Relaxed structures: P-31m Ta2N(10-10) on P63mc AlN(11-20)

1 cell of Ta2N(10-10) on 1 of AlN(11-20), with [0001] along [0001]; the film is strained by +1.8% and +1.0% in the plane and −1.1% along its normal. The learned potential PET-MAD placed the film on the substrate, for up to three pairs of terminations. DFT then relaxed up to 6 Å on each side of the interface, with the rest of the substrate held and the rest of the film rigid, and the same atoms of each slab alone.

The strained slab of P-31m Ta2N(10-10) alone (9 N and 18 Ta atoms), relaxed in r2SCAN+rVV10:
27
Lattice="4.9718 0 0 0 5.3721 0 0 0 25.6" pbc="T T F"
N 1.716 2.627 6.839
Ta 0.649 0.927 6.932
Ta 2.782 4.328 6.932
Ta 3.008 1.72 8.242
Ta 0.423 3.535 8.242
N 4.201 5.314 8.186
Ta 0.469 0.822 9.756
N 1.716 2.628 9.786
Ta 2.962 4.433 9.756
Ta 2.964 1.742 11.291
Ta 0.467 3.514 11.29
N 1.715 5.314 11.302
Ta 0.443 0.837 12.801
N 4.204 2.626 12.799
Ta 2.986 4.417 12.801
Ta 2.962 1.742 14.302
Ta 0.473 3.51 14.299
N 1.718 5.315 14.295
Ta 0.464 0.817 15.813
N 1.717 2.626 15.824
Ta 2.968 4.438 15.816
Ta 3 1.702 17.327
Ta 0.431 3.543 17.323
N 4.204 5.309 17.412
Ta 0.697 0.891 18.669
Ta 2.739 4.356 18.675
N 1.714 2.627 18.811
